Relaxed point defects in Dy2O3 (P-3m1)

Each is one defect in a periodic cell, named by the atoms that it adds and removes. Nearby atoms may have rearranged, and its site needn't be the most stable one. Unless it was free, the lattice is the bulk crystal's, which may come from another functional.

One interstitial Cu atom (CuDy28O42, charge +3, atomic moments summing to 1.9 μB), loosely relaxed in r2SCAN:
71
Lattice="1.8281 -9.4989 0 -7.3122 -6.3326 -5.8077 9.1403 -3.1663 -5.8077" pbc="T T T"
Dy 3.638 -16.729 -10.386
Dy 3.732 -10.623 -10.415
Dy 1.811 -13.682 -10.157
O 3.447 -8.559 -9.583
O 0.166 -8.549 -9.606
O 0.007 -14.782 -9.547
O 3.637 -14.766 -9.526
O 1.817 -11.425 -9.545
Cu 1.813 -9.491 -8.711
O 1.824 -13.711 -7.886
O 5.453 -13.7 -7.863
O 1.811 -7.557 -7.874
O -1.79 -7.384 -7.894
O 5.425 -7.4 -7.893
O -1.821 -13.682 -7.824
O 7.26 -10.536 -7.82
O 0.185 -10.42 -7.831
O 3.472 -10.439 -7.821
Dy 3.648 -14.799 -7.255
Dy -1.761 -11.566 -7.257
Dy -3.614 -8.452 -7.317
Dy 5.432 -5.278 -7.315
Dy -0.009 -14.764 -7.246
Dy 5.41 -11.584 -7.248
Dy 7.282 -8.422 -7.239
Dy 1.827 -11.747 -7.029
Dy -0.094 -8.36 -6.986
Dy 3.727 -8.372 -6.997
O 3.652 -12.668 -5.856
O -3.69 -12.673 -5.764
O 7.328 -12.667 -5.81
O 0.013 -12.634 -5.839
O -5.505 -9.492 -5.794
O -1.819 -9.481 -5.817
O 5.441 -9.48 -5.795
O -3.685 -6.336 -5.785
O 0.001 -6.322 -5.808
O 3.634 -6.322 -5.827
O 7.305 -6.332 -5.779
O 9.124 -9.472 -5.746
O 1.815 -9.425 -5.662
Dy 7.215 -4.283 -4.616
Dy 7.37 -10.565 -4.354
Dy -3.668 -10.548 -4.358
Dy 3.663 -4.224 -4.364
Dy -1.917 -13.748 -4.348
Dy -0.007 -10.551 -4.325
Dy 3.67 -10.528 -4.318
Dy -1.89 -7.361 -4.283
Dy 1.813 -7.386 -4.291
Dy 5.513 -7.373 -4.29
Dy -0.024 -4.253 -4.315
O -1.856 -11.632 -3.777
O 1.837 -11.621 -3.783
O 5.52 -11.609 -3.782
O -3.709 -8.432 -3.708
O -0.049 -8.42 -3.74
O 3.669 -8.411 -3.729
O -1.88 -5.252 -3.75
O 1.834 -5.249 -3.748
O 5.518 -5.25 -3.714
O -0.036 -10.571 -2.063
O 3.689 -10.562 -2.059
O 1.798 -7.356 -2.012
O -0.028 -4.23 -2.048
O 3.689 -4.227 -2.047
Dy -0.032 -8.453 -1.479
Dy 3.64 -8.433 -1.469
Dy 1.831 -5.225 -1.483
Dy -0.002 -2.091 -1.505
O 1.828 -9.557 -0.144

One interstitial Cu atom (CuDy28O42, charge -1), loosely relaxed in r2SCAN:
71
Lattice="1.8281 -9.4989 0 -7.3122 -6.3326 -5.8077 9.1403 -3.1663 -5.8077" pbc="T T T"
Dy 1.849 -13.637 -10.205
Dy 3.788 -10.604 -10.11
Dy 3.57 -16.834 -9.976
Dy -0.071 -10.403 -9.97
O 0.096 -14.803 -9.503
O 3.645 -14.742 -9.516
O 1.802 -11.468 -9.528
O 3.582 -8.453 -9.507
O -0.046 -8.353 -9.081
O 5.536 -13.789 -7.931
O -1.733 -13.707 -7.87
O 1.886 -13.627 -7.859
O 7.335 -10.543 -7.943
O 5.5 -7.408 -7.89
O 3.77 -10.583 -7.82
O 0.011 -10.537 -7.67
O 1.881 -7.34 -7.673
O -1.857 -7.332 -7.647
Dy -3.612 -8.505 -7.276
Dy 7.359 -8.43 -7.252
Dy 0.095 -14.72 -7.234
Dy 3.69 -14.704 -7.236
Dy 5.573 -11.703 -7.242
Dy -1.842 -11.614 -7.206
Dy 1.893 -11.544 -7.239
Dy 3.71 -8.46 -7.225
Dy 5.542 -5.293 -7.247
Dy -0.006 -8.39 -6.989
O 7.113 -12.865 -5.87
Cu -7.203 -6.396 -5.851
O -3.618 -12.658 -5.814
O 0.022 -12.694 -5.777
O 3.794 -12.701 -5.823
O -1.92 -9.578 -5.832
O -5.456 -9.548 -5.828
O 2.015 -9.538 -5.818
O 5.631 -9.512 -5.804
O 9.131 -9.131 -5.821
O 7.328 -6.415 -5.842
O 3.796 -6.345 -5.764
O 0.013 -6.199 -5.83
O -3.68 -6.319 -5.717
O 9.513 -11.75 -5.509
Dy -1.855 -13.758 -4.358
Dy 0.06 -10.668 -4.438
Dy -3.614 -10.611 -4.39
Dy 3.808 -10.59 -4.439
Dy 7.47 -10.544 -4.38
Dy 1.981 -7.415 -4.43
Dy 5.614 -7.378 -4.379
Dy -1.862 -7.349 -4.437
Dy 0.038 -4.289 -4.415
Dy 3.709 -4.254 -4.381
O 0.038 -8.458 -4.085
O 1.933 -11.648 -3.877
O -1.772 -11.641 -3.777
O 5.666 -11.626 -3.77
O 3.795 -8.464 -3.82
O -1.824 -5.277 -3.779
O 1.873 -5.346 -3.8
O -3.562 -8.518 -3.749
O 5.538 -5.284 -3.679
O 0.101 -10.602 -2.16
O 3.768 -10.607 -2.219
O 0.06 -4.282 -2.18
O 1.898 -7.476 -2.144
O 3.641 -4.264 -2.08
Dy -0.019 -8.463 -1.751
Dy 3.819 -8.495 -1.556
Dy 0.138 -2.215 -1.602
Dy 1.839 -5.35 -1.446

One interstitial Cu atom (CuDy28O42, charge -3), loosely relaxed in r2SCAN:
71
Lattice="1.8281 -9.4989 0 -7.3122 -6.3326 -5.8077 9.1403 -3.1663 -5.8077" pbc="T T T"
Dy 3.82 -10.644 -10.406
Dy 1.893 -13.741 -10.202
Dy -0.028 -10.563 -10.171
Dy 3.673 -16.999 -10.117
O 1.67 -17.866 -9.857
O 3.821 -8.474 -9.755
O 1.909 -11.654 -9.718
O 3.663 -14.795 -9.563
O 0.079 -14.665 -9.603
Cu 2.086 -9.829 -8.774
O 1.777 -13.712 -7.882
O 5.46 -13.725 -7.883
O -1.634 -7.488 -7.909
O 5.457 -7.378 -7.89
O -0.068 -10.7 -7.837
O 3.698 -10.643 -7.758
O 7.29 -10.532 -7.778
O 1.86 -7.214 -7.811
O -1.824 -13.62 -7.718
Dy -0.084 -14.888 -7.351
Dy 0.173 -8.545 -7.36
Dy -3.59 -8.326 -7.409
Dy 3.617 -14.693 -7.246
Dy 5.508 -11.651 -7.228
Dy -1.913 -11.552 -7.22
Dy 3.633 -8.422 -7.234
Dy 7.307 -8.402 -7.226
Dy 5.462 -5.27 -7.219
Dy 1.786 -11.71 -7.082
O 7.222 -12.803 -5.862
O 9.106 -9.344 -5.885
O 7.264 -6.282 -5.876
O 3.555 -12.745 -5.802
O -3.638 -12.539 -5.784
O -5.365 -9.538 -5.785
O -1.77 -9.508 -5.764
O 5.419 -9.41 -5.785
O -3.539 -6.474 -5.848
O 3.626 -6.334 -5.789
O 0.071 -12.643 -5.699
O 1.758 -9.428 -5.736
O -0.03 -6.299 -5.743
Dy -1.753 -13.654 -4.374
Dy -3.658 -10.58 -4.378
Dy -1.798 -7.383 -4.381
Dy 1.739 -7.337 -4.358
Dy 3.66 -4.318 -4.376
Dy -0.009 -10.488 -4.337
Dy 7.145 -10.437 -4.335
Dy -0.008 -4.194 -4.331
Dy 3.732 -10.461 -4.248
Dy 5.443 -7.503 -4.239
O 5.452 -11.74 -3.886
O -1.811 -11.587 -3.722
O 1.824 -11.554 -3.743
O -3.603 -8.455 -3.722
O -0.024 -8.4 -3.655
O 3.493 -8.352 -3.719
O -1.824 -5.285 -3.714
O 1.796 -5.264 -3.707
O 5.469 -5.328 -3.731
O -0.054 -10.494 -2.05
O 3.634 -4.178 -2.094
O 3.567 -10.645 -1.959
O 1.823 -7.352 -1.985
O -0.013 -4.175 -2.05
Dy 3.71 -8.496 -1.49
Dy 0.009 -8.392 -1.35
Dy 1.827 -5.242 -1.417
Dy -0.108 -2.078 -1.442
O 1.827 -9.493 -0.104

One interstitial Cu atom (CuDy28O42, charge -2, atomic moments summing to 0.8 μB), loosely relaxed in r2SCAN:
71
Lattice="1.8281 -9.4989 0 -7.3122 -6.3326 -5.8077 9.1403 -3.1663 -5.8077" pbc="T T T"
Dy 1.844 -13.635 -10.19
Dy 3.741 -10.555 -10.116
Dy 3.607 -16.863 -10.005
Dy -0.031 -10.411 -10.025
O 0.106 -14.831 -9.489
O 3.639 -14.752 -9.518
O 1.818 -11.488 -9.456
O 3.631 -8.437 -9.423
O -0.003 -8.397 -9.056
O 5.532 -13.781 -7.947
O -1.735 -13.704 -7.872
O 7.355 -10.572 -7.946
O 5.527 -7.401 -7.881
O 1.884 -13.644 -7.829
O 3.771 -10.58 -7.803
O 0.017 -10.555 -7.606
O -1.831 -7.354 -7.619
O 1.897 -7.343 -7.637
Dy 5.573 -11.698 -7.251
Dy -3.613 -8.498 -7.282
Dy 5.531 -5.298 -7.259
Dy 0.084 -14.735 -7.227
Dy 3.696 -14.714 -7.24
Dy -1.849 -11.611 -7.214
Dy 1.902 -11.552 -7.216
Dy 3.733 -8.456 -7.199
Dy 7.373 -8.44 -7.248
Dy 0.021 -8.406 -6.972
O 7.113 -12.886 -5.889
O 0.012 -12.732 -5.759
O 3.818 -12.704 -5.826
O -3.603 -12.604 -5.831
O -5.467 -9.552 -5.842
O -1.957 -9.574 -5.826
O 2.032 -9.531 -5.809
O 5.644 -9.523 -5.814
O 9.131 -9.056 -5.836
O 7.298 -6.481 -5.826
O 3.815 -6.327 -5.764
O 0.02 -6.201 -5.816
O -3.673 -6.3 -5.734
O 9.404 -11.615 -5.497
Dy 0.047 -10.688 -4.475
Dy -1.848 -13.76 -4.351
Dy -3.631 -10.601 -4.405
Dy 3.819 -10.582 -4.427
Dy 7.53 -10.57 -4.403
Dy -1.871 -7.366 -4.44
Dy 1.972 -7.411 -4.435
Dy 5.633 -7.379 -4.368
Dy 0.035 -4.293 -4.418
Dy 3.72 -4.253 -4.388
O 0.031 -8.475 -4.116
O 1.941 -11.642 -3.913
O -1.797 -11.647 -3.798
O 5.687 -11.615 -3.77
O -3.601 -8.491 -3.761
O 3.793 -8.456 -3.832
O -1.824 -5.297 -3.779
O 1.879 -5.336 -3.811
O 5.56 -5.272 -3.684
O 0.067 -10.643 -2.247
O 3.754 -10.592 -2.2
O 1.869 -7.469 -2.175
O 0.051 -4.267 -2.201
O 3.636 -4.255 -2.095
Dy -0.013 -8.526 -1.763
Dy 0.114 -2.196 -1.589
Dy 3.795 -8.469 -1.522
Dy 1.819 -5.34 -1.454
Cu 1.875 -9.519 -0.04

One interstitial Cu atom (CuDy28O42, charge +2, atomic moments summing to 1 μB), loosely relaxed in r2SCAN:
71
Lattice="1.8281 -9.4989 0 -7.3122 -6.3326 -5.8077 9.1403 -3.1663 -5.8077" pbc="T T T"
Dy 3.737 -10.552 -10.369
Dy 3.719 -16.771 -10.344
Dy 1.836 -13.667 -10.155
O 0.036 -14.816 -9.587
O 0.209 -8.591 -9.557
O 3.667 -8.437 -9.649
O 3.657 -14.774 -9.532
O 1.816 -11.435 -9.528
Cu 1.83 -9.498 -8.713
O 1.828 -13.721 -7.891
O 3.449 -10.407 -7.867
O 1.843 -7.562 -7.896
O -1.762 -7.423 -7.937
O 5.536 -7.346 -7.884
O -1.799 -13.738 -7.84
O 5.449 -13.68 -7.837
O -0.011 -10.562 -7.777
O 7.272 -10.577 -7.792
Dy 0.017 -14.818 -7.263
Dy 3.649 -14.829 -7.269
Dy -3.609 -8.429 -7.318
Dy 5.45 -5.24 -7.297
Dy -1.859 -11.619 -7.247
Dy 5.376 -11.554 -7.248
Dy 7.325 -8.454 -7.232
Dy 1.766 -11.724 -7.08
Dy -0.078 -8.446 -7.056
Dy 3.791 -8.33 -7.121
O 5.427 -9.46 -5.851
O 3.633 -6.339 -5.874
O 0.026 -12.725 -5.777
O 7.371 -12.705 -5.764
O -3.682 -12.604 -5.839
O 3.62 -12.628 -5.848
O -5.494 -9.467 -5.776
O 9.178 -9.536 -5.768
O -1.879 -9.427 -5.782
O -3.602 -6.405 -5.834
O 0.011 -6.365 -5.84
O 1.76 -9.49 -5.69
O 7.336 -6.326 -5.741
Dy 7.178 -4.335 -4.493
Dy -1.797 -13.712 -4.368
Dy 7.422 -10.61 -4.368
Dy -3.671 -10.512 -4.353
Dy 3.652 -10.546 -4.352
Dy 3.644 -4.211 -4.384
Dy 0.01 -10.549 -4.32
Dy -1.873 -7.403 -4.299
Dy 1.815 -7.4 -4.338
Dy 5.52 -7.425 -4.318
Dy -0.02 -4.249 -4.324
O -1.857 -11.593 -3.776
O 1.832 -11.63 -3.751
O 5.525 -11.587 -3.823
O 3.664 -8.431 -3.757
O 1.832 -5.268 -3.777
O -3.72 -8.409 -3.679
O -0.028 -8.433 -3.727
O -1.831 -5.305 -3.72
O 5.432 -5.319 -3.732
O -0.007 -10.567 -2.052
O 3.686 -10.565 -2.08
O 1.825 -7.367 -2.057
O 3.659 -4.194 -2.089
O -0.003 -4.23 -2.032
Dy 0.006 -8.452 -1.456
Dy 3.647 -8.449 -1.488
Dy 1.848 -5.249 -1.485
Dy 0.014 -2.097 -1.471
O 1.898 -9.507 -0.12

One interstitial Cu atom (CuDy54O81, charge +1), relaxed in r2SCAN:
136
Lattice="10.9683 0 -5.8077 -5.4842 9.4989 -5.8077 5.4842 9.4989 5.8077" pbc="T T T"
O 5.485 7.445 -9.578
O 3.705 10.523 -9.578
O 7.263 10.525 -9.579
Cu 5.488 9.489 -8.708
O 3.705 8.468 -7.843
O 7.264 8.471 -7.843
O 5.484 11.556 -7.847
Dy 7.315 4.208 -7.258
Dy 1.845 7.399 -7.262
Dy 9.121 7.396 -7.264
Dy -0.011 10.557 -7.257
Dy 5.485 13.7 -7.262
Dy 9.15 13.728 -7.258
Dy 5.485 7.299 -7.14
Dy 3.583 10.596 -7.144
Dy 7.385 10.598 -7.142
O 5.503 3.162 -5.803
O 9.159 3.165 -5.808
O 0.011 6.345 -5.817
O 3.679 6.33 -5.813
O 7.294 6.33 -5.809
O 10.95 6.335 -5.817
O -1.837 9.48 -5.809
O 1.837 9.514 -5.808
O 9.13 9.518 -5.813
O -0.01 12.65 -5.804
O 3.646 12.645 -5.813
O 7.322 12.649 -5.809
O 10.961 12.681 -5.803
O 5.492 15.814 -5.817
O 9.131 15.847 -5.808
O 5.484 9.502 -5.721
Dy 10.967 2.194 -4.472
Dy -3.58 8.4 -4.478
Dy 9.067 17.898 -4.476
Dy 7.333 2.1 -4.356
Dy 1.838 5.278 -4.365
Dy 9.138 5.289 -4.362
Dy 0.013 8.438 -4.362
Dy 10.962 8.449 -4.365
Dy -1.846 11.596 -4.356
Dy 3.655 14.766 -4.365
Dy 7.302 14.766 -4.361
Dy 10.967 14.798 -4.356
Dy 5.489 5.247 -4.331
Dy 3.671 8.449 -4.325
Dy 7.3 8.454 -4.326
Dy 1.801 11.619 -4.332
Dy 5.481 11.592 -4.325
Dy 9.164 11.627 -4.331
O 5.494 1.058 -3.76
O 0.002 4.234 -3.768
O 3.655 4.214 -3.75
O 1.835 7.39 -3.753
O 9.134 7.391 -3.754
O 12.784 7.382 -3.769
O 10.975 10.555 -3.751
O -1.829 13.71 -3.76
O 1.824 13.724 -3.751
O 5.484 13.712 -3.753
O 12.789 13.726 -3.76
O 3.668 16.877 -3.769
O 7.326 4.212 -3.749
O 10.967 4.23 -3.746
O -1.82 7.385 -3.746
O 5.486 7.366 -3.741
O -0.014 10.545 -3.749
O 3.636 10.562 -3.738
O 7.33 10.566 -3.738
O 9.142 13.736 -3.749
O 7.307 16.88 -3.746
O 3.651 2.105 -2.057
O 7.304 2.112 -2.066
O -1.84 5.284 -2.062
O 1.83 5.281 -2.06
O 9.148 5.272 -2.053
O 12.796 5.261 -2.063
O -0.008 8.438 -2.053
O 10.963 8.441 -2.06
O -1.822 11.615 -2.066
O 12.804 11.605 -2.058
O 0 14.783 -2.058
O 3.66 14.771 -2.06
O 7.313 14.784 -2.052
O 10.971 14.766 -2.066
O 5.499 17.948 -2.063
O 5.483 5.262 -2.043
O 3.659 8.446 -2.041
O 7.308 8.444 -2.041
O 1.817 11.618 -2.043
O 5.486 11.605 -2.04
O 9.155 11.613 -2.043
Dy 1.813 1.048 -1.485
Dy -0.004 4.249 -1.48
Dy 12.775 7.369 -1.481
Dy 14.639 10.543 -1.485
Dy 0.002 16.903 -1.485
Dy 3.684 16.876 -1.481
Dy 3.648 4.217 -1.446
Dy 7.314 4.228 -1.443
Dy 1.825 7.388 -1.446
Dy 5.482 7.38 -1.436
Dy 9.141 7.384 -1.446
Dy 0.006 10.549 -1.444
Dy 10.976 10.547 -1.446
Dy 3.651 10.559 -1.436
Dy 7.32 10.555 -1.436
Dy 1.83 13.728 -1.446
Dy 5.487 13.722 -1.446
Dy 9.133 13.716 -1.443
O 1.806 3.164 0.003
O 3.649 6.325 0.002
O 7.314 6.322 -0.007
O 1.819 9.502 -0.007
O 5.484 9.498 -0.001
O 9.15 9.494 0.003
O 12.809 9.478 0.003
O 3.654 12.674 0.003
O 7.321 12.67 -0.007
O 1.839 15.85 0.003
Dy 1.835 5.278 1.439
Dy 5.481 5.273 1.442
Dy 3.65 8.442 1.433
Dy 7.317 8.437 1.433
Dy 10.964 8.447 1.439
Dy 1.829 11.613 1.442
Dy 5.487 11.615 1.433
Dy 9.145 11.606 1.443
Dy 3.655 14.768 1.44
O 5.483 7.391 2.038
O 7.311 10.55 2.038
O 3.661 10.553 2.038
O 3.639 8.431 3.735
O 7.332 8.433 3.736
O 5.483 11.63 3.735
O 5.484 9.497 5.718

One interstitial Cu atom (CuDy54O81, atomic moments summing to 0.9 μB), loosely relaxed in r2SCAN:
136
Lattice="10.9683 0 -5.8077 -5.4842 9.4989 -5.8077 5.4842 9.4989 5.8077" pbc="T T T"
O 5.492 7.348 -9.602
O 3.609 10.573 -9.606
O 7.354 10.578 -9.605
Cu 5.499 9.468 -8.734
O 3.599 8.399 -7.832
O 7.37 8.412 -7.833
O 5.482 11.689 -7.832
Dy 7.324 4.214 -7.259
Dy 1.798 7.361 -7.255
Dy 9.176 7.378 -7.256
Dy -0.01 10.549 -7.26
Dy 9.143 13.735 -7.259
Dy 5.475 13.764 -7.255
Dy 5.487 7.333 -7.199
Dy 3.622 10.572 -7.218
Dy 7.349 10.585 -7.211
O 9.151 3.186 -5.813
O 3.669 6.304 -5.803
O 7.303 6.314 -5.804
O -1.815 9.477 -5.813
O 1.817 9.512 -5.805
O 9.157 9.524 -5.805
O 3.628 12.669 -5.804
O 7.333 12.67 -5.804
O 9.119 15.834 -5.812
O 5.481 9.501 -5.74
Dy 7.283 2.12 -4.364
Dy 10.964 2.175 -4.405
Dy 1.835 5.275 -4.364
Dy 5.477 5.265 -4.352
Dy 9.126 5.29 -4.363
Dy -3.582 8.41 -4.424
Dy 0.021 8.45 -4.363
Dy 3.664 8.451 -4.361
Dy 7.303 8.451 -4.362
Dy 10.966 8.451 -4.366
Dy -1.805 11.631 -4.364
Dy 1.823 11.621 -4.357
Dy 5.483 11.601 -4.362
Dy 9.152 11.611 -4.356
Dy 3.651 14.771 -4.366
Dy 7.309 14.758 -4.362
Dy 10.976 14.752 -4.364
Dy 9.078 17.904 -4.416
O 5.468 1.048 -3.757
O 0.011 4.218 -3.758
O 7.308 4.224 -3.751
O 10.964 4.261 -3.757
O -1.789 7.371 -3.755
O 1.839 7.385 -3.761
O 5.483 7.377 -3.755
O 9.136 7.399 -3.763
O 12.793 7.4 -3.76
O 0.005 10.557 -3.752
O 3.646 10.561 -3.752
O 7.321 10.561 -3.754
O -1.826 13.739 -3.756
O 5.478 13.714 -3.762
O 9.142 13.718 -3.752
O 12.81 13.712 -3.756
O 3.648 16.879 -3.76
O 7.279 16.864 -3.756
O 3.651 4.21 -3.747
O 10.979 10.557 -3.75
O 1.821 13.73 -3.749
O 7.292 2.117 -2.06
O -1.822 5.272 -2.062
O 1.836 5.285 -2.061
O 5.476 5.278 -2.053
O 9.12 5.292 -2.059
O 12.801 5.287 -2.062
O 3.661 8.448 -2.06
O 7.305 8.447 -2.061
O 10.956 8.447 -2.063
O 0.02 8.454 -2.058
O -1.81 11.628 -2.06
O 1.833 11.618 -2.054
O 5.485 11.604 -2.06
O 9.143 11.602 -2.055
O 3.659 14.765 -2.063
O 7.311 14.753 -2.058
O 10.973 14.752 -2.06
O 5.477 17.942 -2.064
O 3.649 2.109 -2.048
O 12.801 11.603 -2.049
O 0.004 14.786 -2.048
Dy 0.008 4.232 -1.457
Dy 1.837 7.393 -1.452
Dy 9.13 7.395 -1.452
Dy 12.782 7.392 -1.461
Dy 5.484 13.711 -1.452
Dy 3.664 16.874 -1.462
Dy 1.818 1.049 -1.449
Dy 3.653 4.221 -1.446
Dy 7.303 4.226 -1.448
Dy 5.482 7.389 -1.449
Dy 0.01 10.562 -1.449
Dy 3.657 10.556 -1.449
Dy 7.311 10.554 -1.45
Dy 10.969 10.553 -1.448
Dy 14.636 10.552 -1.448
Dy 1.829 13.724 -1.447
Dy 9.14 13.708 -1.448
Dy -0.002 16.901 -1.45
O 1.816 3.193 -0.004
O 5.481 3.174 0.001
O 0.007 6.344 -0.009
O 3.658 6.345 -0.002
O 7.3 6.339 -0.001
O 10.956 6.337 -0.009
O 1.839 9.508 -0.001
O 5.484 9.5 0
O 9.129 9.495 -0.003
O 12.778 9.473 -0.007
O 0.008 12.667 0.001
O 3.666 12.66 -0.003
O 7.313 12.653 -0.001
O 10.963 12.659 0.001
O 1.86 15.832 -0.005
O 5.489 15.819 -0.008
Dy 1.832 5.295 1.442
Dy 5.484 5.288 1.449
Dy 3.657 8.449 1.445
Dy 7.308 8.443 1.445
Dy 10.951 8.439 1.441
Dy 1.836 11.607 1.448
Dy 5.487 11.607 1.445
Dy 9.132 11.604 1.449
Dy 3.67 14.762 1.442
O 5.481 7.396 2.058
O 7.308 10.55 2.058
O 3.662 10.555 2.058
O 3.645 8.442 3.75
O 7.322 8.436 3.75
O 5.487 11.621 3.749
O 5.487 9.498 5.739

One interstitial C atom (CDy28O42, charge +4), loosely relaxed in r2SCAN:
71
Lattice="1.8281 -9.4989 0 -7.3122 -6.3326 -5.8077 9.1403 -3.1663 -5.8077" pbc="T T T"
Dy 1.81 -13.774 -10.224
Dy 3.649 -16.945 -10.146
O 1.83 -11.447 -9.868
O -0.034 -14.761 -9.615
O 3.593 -14.801 -9.565
O -0.005 -8.547 -9.509
O 3.668 -8.547 -9.534
C 1.854 -10.929 -8.689
O 0.735 -10.659 -8.103
O 3.002 -10.722 -8.118
O -1.808 -13.657 -7.87
O 5.417 -13.705 -7.898
O 1.807 -13.482 -7.869
O 7.294 -10.545 -7.854
O 5.436 -7.377 -7.859
O -1.74 -7.322 -7.859
O 1.836 -7.351 -7.847
Dy 0.01 -14.703 -7.286
Dy 3.595 -14.719 -7.269
Dy -3.55 -8.424 -7.317
Dy 5.393 -5.283 -7.308
Dy -1.882 -11.611 -7.156
Dy 5.519 -11.632 -7.233
Dy 0.044 -8.384 -7.204
Dy 3.634 -8.407 -7.215
Dy 7.235 -8.448 -7.224
Dy 1.834 -11.783 -6.354
O 5.228 -9.651 -5.996
O -1.603 -9.552 -5.939
O 3.764 -12.652 -5.776
O -3.611 -12.632 -5.834
O -0.11 -12.625 -5.775
O 7.232 -12.643 -5.85
O -5.516 -9.503 -5.785
O 1.854 -9.496 -5.751
O -3.594 -6.305 -5.831
O 0.02 -6.261 -5.802
O 3.71 -6.309 -5.782
O 7.258 -6.284 -5.792
O 9.12 -9.526 -5.75
Dy -5.302 -7.301 -4.783
Dy 7.142 -4.126 -4.774
Dy 1.873 -7.359 -4.361
Dy -1.858 -13.697 -4.329
Dy -3.76 -10.54 -4.332
Dy 3.758 -10.467 -4.265
Dy 7.391 -10.548 -4.33
Dy -1.839 -7.344 -4.34
Dy 5.503 -7.223 -4.319
Dy 3.664 -4.19 -4.32
Dy -0.084 -10.473 -4.246
Dy 0.001 -4.38 -4.183
O 1.836 -11.648 -3.899
O -1.891 -11.567 -3.75
O -3.712 -8.376 -3.753
O 5.548 -11.569 -3.718
O 0.003 -8.371 -3.75
O 3.714 -8.385 -3.738
O -1.878 -5.28 -3.693
O 1.87 -5.261 -3.697
O 5.592 -5.118 -3.638
O 1.848 -7.329 -2.084
O -0.017 -10.523 -1.985
O 3.68 -10.538 -1.966
O -0.037 -4.246 -1.987
O 3.663 -4.194 -2.014
Dy 3.656 -8.352 -1.491
Dy 0.039 -8.342 -1.492
Dy -0.003 -2.116 -1.508
Dy 1.857 -5.249 -1.397
O 1.822 -9.397 -0.054

One interstitial C atom (CDy28O42, atomic moments summing to 1.5 μB), loosely relaxed in r2SCAN:
71
Lattice="1.8281 -9.4989 0 -7.3122 -6.3326 -5.8077 9.1403 -3.1663 -5.8077" pbc="T T T"
Dy 1.824 -13.645 -10.174
Dy -0.093 -10.509 -10.061
Dy 3.582 -16.774 -10.04
Dy 3.747 -10.577 -10.029
O 0.03 -14.736 -9.541
O 3.641 -14.682 -9.499
O 1.807 -11.532 -9.525
O 3.588 -8.432 -9.52
O -0.057 -8.39 -9.43
O -1.83 -13.722 -7.884
O 7.263 -10.502 -7.889
O 5.459 -7.371 -7.864
O 1.821 -13.665 -7.841
O 5.523 -13.738 -7.84
O -0.048 -10.528 -7.8
O 3.682 -10.55 -7.752
O -1.888 -7.349 -7.834
O 1.795 -7.337 -7.771
Dy -3.673 -8.481 -7.282
Dy 5.539 -5.258 -7.255
Dy 0.007 -14.739 -7.247
Dy 3.66 -14.705 -7.223
Dy -1.865 -11.62 -7.227
Dy 1.794 -11.571 -7.229
Dy 5.519 -11.642 -7.205
Dy -0.058 -8.402 -7.193
Dy 3.639 -8.4 -7.225
Dy 7.286 -8.418 -7.249
O -6.613 -6.82 -6.006
O -0.053 -12.665 -5.832
O 3.695 -12.718 -5.808
O 7.346 -12.659 -5.848
O -3.662 -12.632 -5.792
O -5.468 -9.562 -5.826
O -1.898 -9.501 -5.825
O 1.803 -9.493 -5.803
O 5.547 -9.469 -5.782
O 9.143 -9.471 -5.793
O -3.671 -6.34 -5.764
O -0.068 -6.288 -5.806
O 3.685 -6.338 -5.794
O 7.333 -6.343 -5.84
C 10.637 -12.405 -5.669
Dy -1.877 -13.719 -4.362
Dy -3.64 -10.565 -4.365
Dy 0.009 -10.561 -4.387
Dy 3.694 -10.594 -4.437
Dy -1.869 -7.352 -4.391
Dy 1.835 -7.426 -4.385
Dy 5.503 -7.392 -4.391
Dy -0.014 -4.287 -4.394
Dy 3.634 -4.264 -4.372
Dy 7.313 -10.504 -4.344
O 1.836 -11.661 -3.847
O 5.537 -11.65 -3.819
O 3.682 -8.465 -3.816
O -0.043 -8.429 -3.821
O -1.872 -5.252 -3.758
O 1.819 -5.327 -3.775
O -1.805 -11.606 -3.746
O -3.619 -8.486 -3.691
O 5.458 -5.299 -3.732
O 3.71 -10.613 -2.239
O 0.078 -10.54 -2.097
O 1.847 -7.451 -2.103
O 0.012 -4.298 -2.108
O 3.625 -4.248 -2.087
Dy 0.053 -2.213 -1.578
Dy 3.716 -8.49 -1.547
Dy -0.084 -8.396 -1.529
Dy 1.834 -5.332 -1.438
